Relaxed surfaces of KHf3Sc2B8O2 (P-3m1)

Miller indices refer to the conventional cell with roughly a = 3.1 Å, c = 20.4 Å. A slab's termination, or an adsorbate's site, needn't be the most stable one. Unless it was free, the lattice is the bulk crystal's, which may come from another functional.

A (0001) slab (16 B, 6 Hf, 2 K, 4 O and 4 Sc atoms), relaxed in r2SCAN:
32
Lattice="3.1389 0 0 0 5.4367 0 0 0 35.9465" pbc="T T F"
K 0 0.009 7.832
O 1.569 0.865 9.858
O 0 3.67 9.873
Sc 1.569 2.718 10.776
Sc 0 0.001 10.948
B 0 1.82 12.716
B 1.569 4.524 12.727
B 1.569 0.912 12.786
B 0 3.62 12.786
Hf 0 0 14.494
Hf 1.569 2.718 14.497
B 1.569 0.906 16.243
B 0 1.812 16.227
B 0 3.625 16.241
B 1.569 4.531 16.228
Hf 0 0 17.972
Hf 1.569 2.719 17.974
B 1.569 0.906 19.72
B 0 1.812 19.703
B 0 3.624 19.718
B 1.569 4.53 19.705
Hf 0 0 21.45
Hf 1.569 2.718 21.453
B 1.569 0.898 23.231
B 0 1.807 23.161
B 0 3.631 23.22
B 1.569 4.535 23.161
Sc 1.569 2.717 24.999
Sc 0 0 25.171
O 0 1.853 26.088
O 1.569 4.485 26.074
K 1.569 2.709 28.115

A (01-13) slab (40 B, 15 Hf, 5 K, 10 O and 10 Sc atoms), relaxed in r2SCAN with the first 29 atoms held:
80
Lattice="3.1389 0 0 -1.5695 21.9571 0 0 0 28.8331" pbc="T T F"
B 0 6.174 12.065
B 0 20.673 12.12
O 0 14.025 12.828
B 1.569 6.568 12.883
B 1.569 21.021 12.957
Sc 0 8.569 13.058
Hf 1.569 1.01 13.155
Sc 1.569 15.407 13.251
B 0 2.955 13.352
B 0 17.408 13.426
O 1.569 9.952 13.481
B 1.569 3.304 14.189
B 1.569 17.803 14.244
Hf 0 5.25 14.386
K 1.569 12.493 14.417
Hf 0 19.736 14.447
B 1.569 7.183 14.589
B 1.569 21.683 14.644
B 0 7.578 15.407
O 1.569 15.035 15.352
B 1.569 0.074 15.481
Sc 1.569 9.579 15.582
Hf 0 2.019 15.679
Sc 0 16.417 15.775
B 1.569 3.965 15.876
O 0 10.961 16.005
B 1.569 18.418 15.95
B 0 4.313 16.713
B 0 18.812 16.768
K 1.569 10.412 6.914
O 0 12.313 7.605
Sc 1.569 13.432 8.204
B 0 1.14 8.57
B 0 15.446 8.599
B 1.569 1.314 9.035
B 1.569 15.871 9.088
Hf 0 3.372 9.359
Hf 0 17.741 9.429
B 1.569 5.141 9.655
B 1.569 19.558 9.703
O 1.569 13.136 10.252
B 0 5.518 10.389
B 0 19.973 10.39
Sc 1.569 7.524 10.562
Hf 1.569 21.907 10.603
B 1.569 1.967 10.796
Sc 0 14.395 10.765
O 0 8.753 10.88
B 1.569 16.468 10.922
K 0 11.266 11.289
B 0 2.302 11.64
B 0 16.826 11.72
Hf 1.569 4.234 11.904
Hf 1.569 18.73 11.97
Hf 1.569 6.23 16.918
Hf 1.569 20.754 16.927
B 0 8.15 17.118
B 1.569 0.725 17.183
K 0 13.732 17.574
B 1.569 8.532 17.906
B 0 1.06 18.021
O 0 16.258 17.959
Sc 0 10.584 18.07
Hf 1.569 3.036 18.168
Sc 1.569 17.497 18.276
B 0 4.949 18.427
B 0 19.526 18.463
O 1.569 11.849 18.595
B 1.569 19.936 19.193
B 1.569 5.299 19.255
Hf 0 7.263 19.4
Hf 0 21.741 19.484
B 1.569 9.108 19.735
B 0 1.736 19.761
B 0 9.523 20.239
B 1.569 2.175 20.433
Sc 1.569 11.546 20.637
Hf 0 3.94 20.653
O 0 12.661 21.239
K 1.569 14.567 21.931

A (01-13) slab (56 B, 21 Hf, 7 K, 14 O and 14 Sc atoms), relaxed in r2SCAN with the first 29 atoms held:
112
Lattice="3.1389 0 0 -1.5695 21.9571 0 0 0 33.881" pbc="T T F"
B 1.569 7.183 14.589
B 1.569 21.683 14.644
B 0 7.578 15.407
O 1.569 15.035 15.352
B 1.569 0.074 15.481
Sc 1.569 9.579 15.582
Hf 0 2.019 15.679
Sc 0 16.417 15.775
B 1.569 3.965 15.876
O 0 10.961 16.005
B 1.569 18.418 15.95
B 0 4.313 16.713
B 0 18.812 16.768
Hf 1.569 6.26 16.91
K 0 13.503 16.94
Hf 1.569 20.746 16.971
B 0 8.193 17.113
B 1.569 0.735 17.168
B 1.569 8.588 17.931
O 0 16.044 17.876
B 0 1.083 18.005
Sc 0 10.588 18.106
Hf 1.569 3.029 18.202
Sc 1.569 17.427 18.299
B 0 4.975 18.4
O 1.569 11.971 18.529
B 0 19.427 18.474
B 1.569 5.323 19.237
B 1.569 19.822 19.292
K 1.57 10.919 6.088
O 0 12.433 7.472
Sc 1.569 13.596 8.083
B 0 1.117 8.567
B 0 15.504 8.567
B 1.569 1.303 9.032
B 1.569 15.916 9.102
Hf 0 3.346 9.361
Hf 0 17.772 9.433
B 1.569 5.112 9.668
B 1.569 19.569 9.715
K -0.001 11.048 9.94
O 1.569 13.149 10.131
B 0 5.473 10.409
B 0 19.986 10.406
Sc 1.569 7.432 10.567
Hf 1.569 21.908 10.606
Sc 0 14.406 10.718
B 1.569 1.961 10.793
O 0 8.687 10.855
B 1.569 16.484 10.926
B 0 2.29 11.642
B 0 16.864 11.723
Hf 1.569 4.211 11.921
Hf 1.569 18.741 11.979
B 0 6.113 12.105
B 0 20.673 12.127
O 0 14.136 12.786
B 1.569 6.557 12.894
Sc 0 8.607 13.002
B 1.569 21.023 12.952
Hf 1.569 1.007 13.144
Sc 1.569 15.423 13.25
B 0 2.935 13.363
B 0 17.448 13.447
O 1.569 9.84 13.473
K 1.569 12.338 13.959
B 1.569 3.298 14.202
B 1.569 17.816 14.261
Hf 0 5.246 14.409
Hf 0 19.755 14.473
Hf 0 7.258 19.424
Hf 0 21.756 19.472
B 1.569 9.186 19.635
B 0 1.749 19.675
K 1.569 14.665 19.928
O 1.569 17.17 20.424
B 1.569 2.105 20.505
B 0 9.547 20.453
Sc 1.569 11.569 20.632
Hf 0 4.037 20.709
B 1.569 5.979 20.9
Sc 0 18.41 20.888
B 1.569 20.464 20.999
O 0 12.859 21.101
B 0 6.316 21.733
B 0 20.917 21.794
Hf 0 0.853 21.962
Hf 1.569 8.229 21.959
B 1.569 2.758 22.215
B 0 10.128 22.169
B 1.569 10.525 22.958
O 0 18.354 23.045
B 0 3.094 23.054
Hf 1.569 5.053 23.199
Sc 0 12.586 23.166
Sc 1.569 19.614 23.334
B 0 6.949 23.455
B 0 21.595 23.495
O 1.569 13.848 23.758
K 0 15.963 23.918
B 0 0.036 24.228
B 1.569 7.301 24.282
Hf 0 9.247 24.445
Hf 1.569 1.834 24.526
B 0 3.768 24.805
B 1.569 11.079 24.778
B 0 11.481 25.324
B 1.569 4.205 25.474
Hf 0 5.968 25.686
Sc 1.569 13.408 25.801
O 0 14.568 26.406
K 1.57 16.11 27.767

A (11-20) slab (56 B, 21 Hf, 7 K, 14 O and 14 Sc atoms), relaxed in r2SCAN with the first 48 atoms held:
112
Lattice="5.4367 0 0 0 20.3865 0 0 0 24.9767" pbc="T T F"
Hf 0 0 10.919
B 1.812 1.733 10.919
B 3.624 1.746 10.919
Hf 0 3.48 10.919
B 1.812 5.2 10.919
B 3.624 5.262 10.919
Sc 0 7.054 10.919
O 1.812 8.181 10.919
K 0 10.193 10.919
O 3.624 12.206 10.919
Sc 0 13.332 10.919
B 1.812 15.125 10.919
B 3.624 15.187 10.919
Hf 0 16.907 10.919
B 1.812 18.641 10.919
B 3.624 18.653 10.919
Hf 2.718 0 12.488
B 0.906 1.746 12.488
B 4.531 1.733 12.488
Hf 2.718 3.48 12.488
B 4.531 5.2 12.488
B 0.906 5.262 12.488
Sc 2.718 7.054 12.488
O 4.531 8.181 12.488
K 2.718 10.193 12.488
O 0.906 12.206 12.488
Sc 2.718 13.332 12.488
B 4.531 15.125 12.488
B 0.906 15.187 12.488
Hf 2.718 16.907 12.488
B 4.531 18.641 12.488
B 0.906 18.653 12.488
Hf 0 0 14.058
B 1.812 1.733 14.058
B 3.624 1.746 14.058
Hf 0 3.48 14.058
B 1.812 5.2 14.058
B 3.624 5.262 14.058
Sc 0 7.054 14.058
O 1.812 8.181 14.058
K 0 10.193 14.058
O 3.624 12.206 14.058
Sc 0 13.332 14.058
B 1.812 15.125 14.058
B 3.624 15.187 14.058
Hf 0 16.907 14.058
B 1.812 18.641 14.058
B 3.624 18.653 14.058
K 0 10.193 7.199
Hf 0 0 7.719
Hf 0.016 3.392 7.738
Hf 5.42 16.994 7.738
B 1.844 1.724 7.828
B 3.597 1.717 7.83
Sc 0.091 6.849 7.775
Sc 5.345 13.537 7.775
B 1.84 18.67 7.83
B 3.592 18.663 7.828
B 1.886 5.132 7.892
B 3.541 5.2 7.925
O 1.552 8.165 7.884
O 3.885 12.222 7.884
B 1.896 15.187 7.925
B 3.55 15.255 7.892
K 2.718 10.193 9.071
Sc 2.692 7.115 9.235
O 4.508 8.072 9.231
O 0.929 12.315 9.231
Sc 2.744 13.271 9.235
Hf 2.718 0 9.321
B 0.899 1.729 9.339
B 4.541 1.728 9.335
Hf 2.721 3.43 9.334
B 4.541 5.133 9.34
B 0.896 15.254 9.34
Hf 2.716 16.957 9.334
B 0.896 18.659 9.335
B 4.538 18.657 9.339
B 0.892 5.207 9.363
B 4.545 15.18 9.363
B 0.899 1.729 15.638
B 4.541 1.728 15.642
Hf 2.721 3.43 15.643
B 4.541 5.133 15.637
B 0.892 5.207 15.613
B 4.545 15.18 15.613
B 0.896 15.254 15.637
Hf 2.716 16.957 15.643
B 0.896 18.659 15.642
B 4.538 18.657 15.638
Hf 2.718 0 15.656
Sc 2.692 7.115 15.742
O 4.508 8.072 15.745
O 0.929 12.315 15.745
Sc 2.744 13.271 15.742
K 2.718 10.193 15.906
B 1.844 1.724 17.149
B 3.597 1.717 17.147
B 1.886 5.132 17.084
B 3.541 5.2 17.051
O 1.552 8.165 17.093
O 3.885 12.222 17.093
B 1.896 15.187 17.051
B 3.55 15.255 17.084
B 1.84 18.67 17.147
B 3.592 18.663 17.149
Hf 0.016 3.392 17.239
Sc 0.091 6.849 17.202
Sc 5.345 13.537 17.202
Hf 5.42 16.994 17.239
Hf 0 0 17.258
K 0 10.193 17.778

A (10-13) slab (40 B, 15 Hf, 5 K, 10 O and 10 Sc atoms), relaxed in r2SCAN with the first 24 atoms held:
80
Lattice="3.1389 0 0 1.5695 21.9571 0 0 0 28.0834" pbc="T T F"
B 3.139 0.263 11.789
B 1.569 14.437 12.579
B 3.139 21.895 12.635
Sc 3.139 12.378 12.732
Hf 1.569 19.938 12.828
Sc 1.569 5.54 12.924
B 3.139 17.981 13.021
B 3.139 3.481 13.076
B 1.569 3.203 13.941
B 1.569 17.656 13.867
O 3.139 10.659 13.996
Hf 3.139 1.212 14.12
K 1.569 8.455 14.09
Hf 3.139 15.697 14.059
O 3.139 6.25 14.184
B 1.569 13.706 14.239
B 3.139 21.21 14.313
B 3.139 13.428 15.103
B 1.569 20.886 15.159
Sc 1.569 11.369 15.256
Sc 3.139 4.531 15.448
Hf 3.139 18.928 15.352
B 1.569 16.971 15.545
B 1.569 2.472 15.6
K 1.569 11.918 7.066
Sc 1.569 7.276 7.749
Hf 1.569 21.859 7.86
B 3.139 5.403 8.101
B 3.139 20.081 8.065
B 1.569 19.653 8.744
B 1.569 5.095 8.803
O 3.139 8.005 8.866
O 3.139 12.558 9.034
Hf 3.139 17.699 9.016
Hf 3.139 3.206 9.119
B 1.569 1.248 9.239
B 1.569 15.923 9.33
B 3.139 0.912 10.085
Sc 1.569 13.339 10.051
B 3.139 15.509 10.058
Hf 3.139 20.958 10.337
Sc 3.139 6.547 10.403
B 1.569 4.43 10.543
K 3.139 10.001 10.457
B 1.569 18.981 10.485
B 3.139 18.644 11.321
B 3.139 4.173 11.399
O 1.569 11.82 11.512
Hf 1.569 2.19 11.583
O 1.569 7.193 11.564
Hf 1.569 16.716 11.581
B 3.139 14.746 11.723
B 3.139 2.179 16.45
B 3.139 16.633 16.383
Hf 1.569 14.69 16.535
Hf 1.569 0.203 16.602
O 1.569 9.727 16.618
O 1.569 5.103 16.657
B 3.139 12.733 16.783
B 1.569 20.222 16.87
B 1.569 12.501 17.648
K 3.139 6.916 17.707
B 3.139 19.888 17.709
Sc 3.139 10.357 17.778
Hf 1.569 17.87 17.894
B 3.139 1.472 18.104
Sc 1.569 3.613 18.138
B 3.139 15.935 18.095
B 1.569 1.084 18.837
B 1.569 15.534 18.81
O 3.139 4.406 19.143
Hf 3.139 13.73 19.083
Hf 1.569 21.296 19.148
O 3.139 8.9 19.306
B 1.569 11.811 19.379
B 3.139 19.233 19.463
B 1.569 19.039 19.922
B 3.139 11.485 20.07
Sc 1.569 9.624 20.432
K 1.569 5.033 21.119

A (10-13) slab (56 B, 21 Hf, 7 K, 14 O and 14 Sc atoms), relaxed in r2SCAN with the first 24 atoms held:
112
Lattice="3.1389 0 0 1.5695 21.9571 0 0 0 33.1313" pbc="T T F"
B 3.139 21.21 14.313
B 3.139 13.428 15.103
B 1.569 20.886 15.159
Sc 1.569 11.369 15.256
Sc 3.139 4.531 15.448
Hf 3.139 18.928 15.352
B 1.569 16.971 15.545
B 1.569 2.472 15.6
B 3.139 16.646 16.391
B 3.139 2.193 16.465
O 1.569 9.65 16.52
Hf 1.569 0.202 16.644
K 3.139 7.445 16.614
Hf 1.569 14.688 16.583
O 1.569 5.24 16.708
B 3.139 12.696 16.763
B 1.569 20.201 16.837
B 1.569 12.418 17.627
B 3.139 19.876 17.683
Sc 3.139 10.359 17.78
Hf 1.569 17.919 17.876
Sc 1.569 3.521 17.972
B 3.139 1.462 18.124
B 3.139 15.961 18.069
K 1.569 13.897 7.053
Sc 1.569 7.123 7.654
Hf 1.569 21.837 7.871
B 3.139 5.299 8.057
B 3.139 20.057 8.076
O 3.139 7.943 8.723
B 1.569 5.023 8.786
B 1.569 19.643 8.763
O 3.139 12.826 8.945
Hf 3.139 17.712 9.033
Hf 3.139 3.142 9.104
B 1.569 1.205 9.253
B 1.569 15.924 9.336
K 3.139 10.302 9.74
B 3.139 0.875 10.102
Sc 1.569 13.411 10.085
B 3.139 15.524 10.077
Sc 3.139 6.513 10.314
Hf 3.139 20.934 10.355
B 1.569 4.384 10.518
B 1.569 18.977 10.506
B 3.139 18.634 11.338
B 3.139 4.131 11.375
O 1.569 11.777 11.421
O 1.569 7.141 11.476
Hf 1.569 2.158 11.582
Hf 1.569 16.721 11.591
B 3.139 14.755 11.73
B 3.139 0.237 11.815
B 1.569 14.45 12.585
Sc 3.139 12.328 12.675
B 3.139 21.876 12.656
Hf 1.569 19.925 12.846
Sc 1.569 5.518 12.88
B 3.139 17.977 13.045
B 3.139 3.432 13.059
K 1.569 8.664 13.53
B 1.569 3.186 13.929
B 1.569 17.654 13.885
O 3.139 10.747 13.998
Hf 3.139 1.199 14.122
O 3.139 6.203 14.082
Hf 3.139 15.691 14.08
B 1.569 13.708 14.236
B 1.569 15.647 18.907
B 1.569 1.182 18.983
O 3.139 8.68 19.145
Hf 3.139 13.698 19.085
Hf 1.569 21.152 19.148
O 3.139 4.151 19.219
B 1.569 11.696 19.282
B 3.139 19.192 19.346
K 1.569 6.226 19.694
B 3.139 11.448 20.149
B 1.569 18.866 20.196
Sc 1.569 9.368 20.344
Hf 3.139 16.922 20.405
Sc 3.139 2.572 20.544
B 1.569 0.458 20.631
B 1.569 14.969 20.591
B 3.139 14.637 21.427
B 3.139 0.162 21.481
Hf 1.569 12.701 21.581
Hf 3.139 20.144 21.632
O 1.569 3.148 21.781
O 1.569 7.754 21.755
B 3.139 10.757 21.847
B 1.569 18.211 21.911
B 1.569 10.527 22.715
B 3.139 17.885 22.752
Sc 3.139 8.369 22.913
Hf 1.569 15.877 22.933
Sc 1.569 1.527 23.138
B 3.139 13.953 23.13
B 1.569 21.391 23.13
K 3.139 4.621 23.443
B 1.569 13.557 23.854
B 3.139 21.023 23.879
Hf 3.139 11.774 24.143
Hf 1.569 19.26 24.182
O 3.139 2.127 24.266
B 1.569 9.869 24.444
O 3.139 6.945 24.498
B 3.139 17.22 24.504
B 1.569 17.016 24.967
B 3.139 9.575 25.155
Sc 1.569 7.764 25.575
K 1.569 1.057 26.168

A (11-22) slab (56 B, 21 Hf, 7 K, 14 O and 14 Sc atoms), relaxed in r2SCAN with the first 40 atoms held:
112
Lattice="5.4367 0 0 0 20.6268 0 0 0 26.3869" pbc="T T F"
O 1.812 7.608 11.336
B 0.906 18.197 11.379
B 4.531 18.185 11.377
K 0 9.597 11.642
Hf 2.718 19.91 11.642
B 0.906 1.009 11.908
B 4.531 0.996 11.906
O 3.624 11.586 11.948
Sc 0 12.699 12.12
Hf 2.718 2.723 12.172
B 4.531 4.423 12.434
B 0.906 4.484 12.443
B 1.812 14.471 12.393
B 3.624 14.532 12.402
Sc 2.718 6.256 12.716
Hf 0 16.232 12.664
O 4.531 7.369 12.887
B 1.812 17.946 12.928
B 3.624 17.959 12.93
K 2.718 9.358 13.193
Hf 0 19.671 13.193
B 1.812 0.758 13.457
B 3.624 0.77 13.459
O 0.906 11.347 13.5
Hf 0 2.484 13.723
Sc 2.718 12.46 13.671
B 4.531 14.232 13.944
B 1.812 4.184 13.985
B 3.624 4.245 13.994
B 0.906 14.294 13.953
Hf 2.718 15.993 14.215
Sc 0 6.017 14.267
O 1.812 7.13 14.438
B 0.906 17.72 14.481
B 4.531 17.707 14.479
K 0 9.119 14.745
Hf 2.718 19.433 14.745
B 0.906 0.531 15.01
B 4.531 0.519 15.008
O 3.624 11.108 15.051
B 1.968 5.121 8.044
K 0.006 10.212 7.969
B 3.499 5.15 8.068
Sc 0.09 6.812 8.09
Hf 2.707 17.06 8.077
O 1.54 8.093 8.338
B 0.876 18.595 8.312
B 4.557 18.601 8.319
Hf 2.714 20.395 8.501
B 0.875 1.433 8.858
B 4.574 1.446 8.854
O 3.852 12.144 8.917
Hf 2.723 3.062 8.984
Sc 5.355 13.386 9.044
B 4.564 4.838 9.304
B 0.892 4.949 9.342
B 1.851 15.133 9.363
B 3.579 15.18 9.362
Sc 2.69 6.868 9.567
O 4.516 7.798 9.643
Hf 5.432 16.711 9.559
K 2.727 9.951 9.801
B 1.82 18.445 9.831
B 3.616 18.455 9.828
Hf 0 20.127 10.04
O 0.944 11.971 10.24
B 1.812 1.206 10.355
B 3.627 1.219 10.355
Sc 2.752 12.974 10.451
Hf 0.005 2.939 10.587
B 4.526 14.737 10.846
B 1.83 4.635 10.878
B 3.614 4.687 10.893
B 0.928 14.83 10.857
Sc 0.014 6.48 11.142
Hf 2.723 16.509 11.154
Hf 2.714 2.207 15.232
Sc 5.423 12.236 15.245
B 4.509 3.886 15.53
B 0.911 3.979 15.541
B 1.823 14.029 15.494
B 3.607 14.082 15.509
Hf 5.432 15.777 15.8
Sc 2.685 5.742 15.936
B 1.809 17.497 16.032
B 3.625 17.51 16.032
O 4.493 6.745 16.147
Hf 0 19.215 16.347
B 1.821 0.261 16.559
B 3.617 0.271 16.556
K 2.709 8.765 16.586
O 0.921 10.918 16.744
Hf 0.004 2.005 16.828
Sc 2.746 11.848 16.82
B 1.858 3.536 17.025
B 3.586 3.583 17.024
B 4.545 13.767 17.045
B 0.873 13.878 17.082
Sc 0.082 5.33 17.343
Hf 2.714 15.654 17.403
O 1.585 6.572 17.47
B 0.863 17.27 17.533
B 4.562 17.283 17.529
Hf 2.723 18.948 17.886
O 3.897 10.623 18.049
B 0.879 0.116 18.068
B 4.56 0.121 18.075
Hf 2.73 1.656 18.309
Sc 5.347 11.905 18.296
B 1.938 13.566 18.319
B 3.468 13.595 18.343
K 5.431 8.504 18.418

A (01-11) slab (32 B, 12 Hf, 4 K, 8 O and 8 Sc atoms), relaxed in r2SCAN with the first 24 atoms held:
64
Lattice="3.1389 0 0 -1.5695 20.567 0 0 0 26.155" pbc="T T F"
B 0 2.197 11.144
Sc 0 13.934 11.407
B 1.569 5.815 11.575
B 1.569 19.316 11.603
K 0 10.822 11.822
B 1.569 2.329 12.04
B 1.569 15.83 12.068
Sc 0 7.711 12.237
B 0 19.448 12.5
Hf 0 4.168 12.709
O 1.569 8.947 12.986
B 0 16.012 12.958
Hf 0 0.719 13.169
B 1.569 5.992 13.38
O 0 13.057 13.352
Hf 1.569 17.836 13.629
B 1.569 2.556 13.838
Sc 1.569 14.293 14.101
B 0 6.174 14.27
B 0 19.675 14.298
K 1.569 11.182 14.516
B 0 2.688 14.735
B 0 16.189 14.763
Sc 1.569 8.07 14.931
Hf 0 0.005 7.863
O 0 12.504 8.095
K 1.569 10.436 8.266
Hf 1.569 17.159 8.334
B 1.569 5.504 8.352
B 1.569 1.671 8.504
Sc 1.569 13.553 8.705
B 0 5.453 8.845
B 0 18.943 8.921
B 0 1.925 9.274
B 0 15.556 9.392
Sc 1.569 7.415 9.67
B 1.569 19.097 9.8
Hf 1.569 3.756 9.97
O 0 8.672 9.999
B 1.569 15.7 10.244
Hf 1.569 0.324 10.516
B 0 5.615 10.696
O 1.569 12.786 10.665
Hf 0 17.502 10.952
B 1.569 19.823 15.206
Hf 1.569 4.543 15.347
B 1.569 16.347 15.636
O 0 9.218 15.677
Hf 1.569 1.156 15.89
B 0 6.314 16.086
O 1.569 13.302 16.334
Hf 0 18.149 16.339
B 0 2.972 16.565
Sc 0 14.558 16.669
B 1.569 6.459 16.932
B 1.569 20.068 17.082
B 1.569 3.221 17.349
B 1.569 16.49 17.49
Sc 0 8.46 17.631
B 0 20.109 17.591
Hf 0 4.85 17.997
B 0 16.457 17.997
K 0 11.571 18.085
O 1.569 9.502 18.253

A (10-12) slab (32 B, 12 Hf, 4 K, 8 O and 8 Sc atoms), relaxed in r2SCAN with the first 26 atoms held:
64
Lattice="3.1389 0 0 0 21.099 0 0 0 26.8995" pbc="T T F"
B 1.569 0.519 11.711
B 0 4.09 11.725
B 1.569 14.38 11.656
O 0 11.326 11.78
K 1.569 9.149 12.136
Hf 0 19.698 12.136
O 0 6.971 12.493
B 0 14.207 12.548
B 1.569 3.917 12.617
B 1.569 17.778 12.562
Sc 1.569 12.181 12.945
Hf 0 1.961 13.033
B 0 17.557 13.441
B 1.569 0.04 13.459
Hf 1.569 15.635 13.866
Sc 0 5.415 13.954
B 0 13.68 14.283
B 0 20.918 14.337
B 1.569 3.39 14.352
O 1.569 10.626 14.406
K 0 8.448 14.763
Hf 1.569 18.998 14.763
O 1.569 6.27 15.12
B 0 3.216 15.243
B 1.569 13.507 15.174
B 0 17.077 15.189
Hf 0 3.269 7.854
B 1.569 1.543 8.294
K 0 9.829 8.279
Sc 0 6.59 8.705
B 0 1.202 9.02
B 1.569 4.652 9.103
O 1.569 11.612 9.249
B 0 14.865 9.442
O 1.569 7.583 9.518
Hf 1.569 20.402 9.524
B 1.569 14.799 9.865
B 0 4.564 9.981
B 0 18.624 9.989
Sc 0 12.482 10.09
Hf 1.569 2.639 10.459
B 1.569 18.274 10.723
B 0 0.728 10.824
Hf 0 16.404 11.234
Sc 1.569 6.081 11.302
Sc 0 11.516 15.597
Hf 1.569 1.193 15.666
B 1.569 16.869 16.076
B 0 20.422 16.177
Hf 0 14.958 16.44
Sc 1.569 5.115 16.81
B 1.569 13.033 16.919
B 1.569 20.072 16.911
B 0 2.798 17.034
O 0 10.014 17.381
Hf 0 18.293 17.376
B 1.569 2.732 17.458
O 0 5.985 17.65
B 0 12.945 17.797
B 1.569 16.394 17.879
Sc 1.569 11.006 18.195
K 1.569 7.768 18.62
B 0 16.054 18.606
Hf 1.569 14.327 19.045

A (11-21) slab (56 B, 21 Hf, 7 K, 14 O and 14 Sc atoms), relaxed in r2SCAN with the first 42 atoms held:
112
Lattice="5.4367 0 0 2.7184 20.4469 0 0 0 26.3817" pbc="T T F"
Hf 5.437 20.085 11.177
B 0.906 1.379 11.311
B 4.531 1.367 11.31
Hf 2.718 3.108 11.444
B 4.531 4.823 11.576
B 0.906 4.885 11.581
Sc 2.718 6.672 11.718
O 4.531 7.795 11.805
K 2.718 9.802 11.959
O 6.343 11.808 12.114
Sc 2.718 12.931 12.2
B 4.531 14.719 12.338
B 6.343 14.781 12.342
Hf 2.718 16.495 12.474
B 4.531 18.224 12.608
B 6.343 18.237 12.609
Hf 2.718 19.965 12.742
B 1.812 1.246 12.875
B 3.624 1.259 12.876
Hf 5.437 2.988 13.009
B 1.812 4.702 13.141
B 3.624 4.765 13.145
Sc 5.437 6.552 13.283
O 1.812 7.675 13.37
K 5.437 9.681 13.524
O 3.624 11.688 13.678
Sc 5.437 12.811 13.765
B 7.249 14.598 13.902
B 3.624 14.66 13.907
Hf 5.437 16.375 14.039
B 3.624 18.117 14.173
B 7.249 18.104 14.172
Hf 5.437 19.845 14.306
B 0.906 1.138 14.44
B 4.531 1.126 14.439
Hf 2.718 2.867 14.573
B 0.906 4.644 14.71
B 4.531 4.582 14.705
Sc 2.718 6.431 14.848
O 4.531 7.554 14.934
K 2.718 9.561 15.089
O 6.343 11.567 15.243
Hf 5.424 16.985 7.842
B 3.593 18.528 7.956
B 7.278 18.537 7.963
Hf 5.427 20.343 8.005
B 0.879 1.584 8.226
B 4.563 1.588 8.224
Hf 2.734 3.274 8.269
K 2.706 10.098 8.269
B 4.605 4.996 8.554
B 0.822 5.06 8.591
Sc 2.812 6.718 8.572
O 4.269 8.029 8.781
O 6.574 12.132 9.057
Sc 2.637 13.383 9.079
B 4.57 15.151 9.266
B 6.298 15.198 9.261
Hf 2.714 16.743 9.347
B 4.536 18.495 9.484
B 6.335 18.503 9.48
Hf 2.716 20.199 9.56
B 1.823 1.485 9.732
B 3.617 1.486 9.733
Hf 5.441 3.178 9.854
B 1.821 4.882 9.999
B 3.61 4.954 10.027
Sc 5.411 6.874 10.045
O 1.788 7.828 10.116
K 5.44 9.985 10.105
O 3.661 12.065 10.383
Sc 5.47 13.072 10.516
B 7.244 14.871 10.776
B 3.645 14.96 10.779
Hf 5.44 16.662 10.951
B 7.248 18.35 11.052
B 3.623 18.359 11.051
Sc 2.705 12.707 15.356
B 4.541 14.516 15.462
B 6.325 14.568 15.476
Hf 2.715 16.278 15.627
B 4.528 18.013 15.738
B 6.344 18.025 15.74
Hf 2.717 19.738 15.893
B 1.823 1.003 16.017
B 3.617 1.005 16.014
Hf 5.44 2.698 16.147
B 1.822 4.393 16.273
B 3.61 4.469 16.255
Sc 5.412 6.351 16.531
O 1.789 7.314 16.612
K 5.433 9.387 16.941
O 3.639 11.522 16.948
Sc 5.465 12.451 16.954
B 7.262 14.377 17.029
B 3.589 14.492 17.06
Hf 5.431 16.284 17.243
B 3.577 17.893 17.247
B 7.284 17.91 17.242
B 0.877 0.879 17.517
B 4.563 0.883 17.52
Hf 5.433 19.614 17.493
Hf 2.733 2.545 17.743
B 0.824 4.347 17.694
B 4.604 4.279 17.719
Sc 2.811 5.978 17.967
O 4.273 7.298 17.964
O 6.617 11.33 18.272
B 4.655 14.276 18.316
B 6.187 14.305 18.34
Sc 2.629 12.625 18.427
K 2.699 9.236 18.822
